Relaxed structures from a DFT study of the gas-phase reaction Hf(CH3O)(MeCp)2(CH3) + Si(NH2)4 → Hf(NHSi(NH2)3)(CH3O)(MeCp)(CH3) + MeCpH; second reactant: a molecular model of an amino group, surface modeled: silicon nitride, MeCpH: 1-methylcyclopentadiene

They can include metastable forms and fragments. Learned potentials proposed many of the starting structures.

A free molecule (8 C, 20 H, 1 Hf, 4 N, 1 O and 1 Si atoms, singlet), relaxed in ωB97X-D3(BJ):
35
pbc="F F F"
Hf 0.224 0.272 -0.408
C -1.831 0.28 -1.413
H -2.312 -0.715 -1.376
H -2.551 0.997 -0.982
H -1.745 0.534 -2.486
C -0.4 -3.205 -0.364
H -0.208 -4.205 -0.786
H -1.449 -2.947 -0.576
H -0.284 -3.272 0.727
C 0.539 -2.186 -0.949
C 1.762 -1.736 -0.384
H 2.172 -2.051 0.575
C 2.345 -0.79 -1.26
H 3.274 -0.247 -1.089
C 1.485 -0.648 -2.378
H 1.636 0.021 -3.226
C 0.38 -1.514 -2.188
H -0.46 -1.636 -2.869
C 2.344 2.519 -1.356
H 3.211 2.563 -0.668
H 2.659 1.95 -2.252
H 2.126 3.553 -1.682
O 1.233 1.957 -0.732
N 0.018 -0.376 1.59
H 0.294 -1.235 2.038
Si -1.065 0.716 2.289
N -2.758 0.42 2.37
H -3.115 -0.114 3.148
H -3.247 0.178 1.52
N -0.899 1.896 0.98
H -1.736 2.341 0.632
H -0.167 2.592 1.067
N -0.621 1.168 3.875
H 0.342 1.155 4.166
H -1.195 1.765 4.448

The products' complex (14 C, 28 H, 1 Hf, 4 N, 1 O and 1 Si atoms, singlet), relaxed in ωB97X-D3(BJ):
49
pbc="F F F"
Hf -0.873 -0.652 -1.076
C -3.13 -0.562 -1.418
H -3.347 0.383 -1.954
H -3.635 -1.365 -1.975
H -3.643 -0.479 -0.441
C 3.609 0.767 2.639
H 2.976 -0.117 2.828
H 3.967 1.147 3.607
H 4.482 0.422 2.06
C 2.842 1.814 1.893
C 2.239 1.577 0.531
H 3.01 1.329 -0.222
C 1.548 2.875 0.216
H 1.008 3.064 -0.713
C 1.73 3.731 1.244
H 1.349 4.754 1.307
C 2.534 3.071 2.289
H 2.826 3.531 3.236
C -2.042 -3.931 -0.668
H -1.834 -3.886 0.412
H -2.044 -4.992 -0.968
H -3.053 -3.532 -0.835
C -1.019 -3.15 -1.445
C -1.205 -2.544 -2.718
H -2.127 -2.561 -3.297
C -0.004 -1.902 -3.093
H 0.157 -1.331 -4.007
C 0.94 -2.102 -2.053
H 1.96 -1.72 -2.025
C 0.317 -2.886 -1.052
H 0.779 -3.212 -0.121
C 0.961 1.193 -2.97
H 1.77 0.444 -3.071
H 0.453 1.269 -3.951
H 1.443 2.169 -2.773
O 0.063 0.869 -1.956
N -2.7 -0.21 2.552
H -3.247 0.395 3.141
H -3.219 -1.002 2.21
Si -1.272 0.31 1.771
N -0.499 1.33 2.907
H 0.287 1.905 2.639
H -0.407 1.014 3.861
N -0.478 -0.956 0.976
H 1.542 0.718 0.546
H -0.08 -1.738 1.47
N -1.551 1.22 0.272
H -2.49 1.563 0.122
H -0.893 1.966 0.073
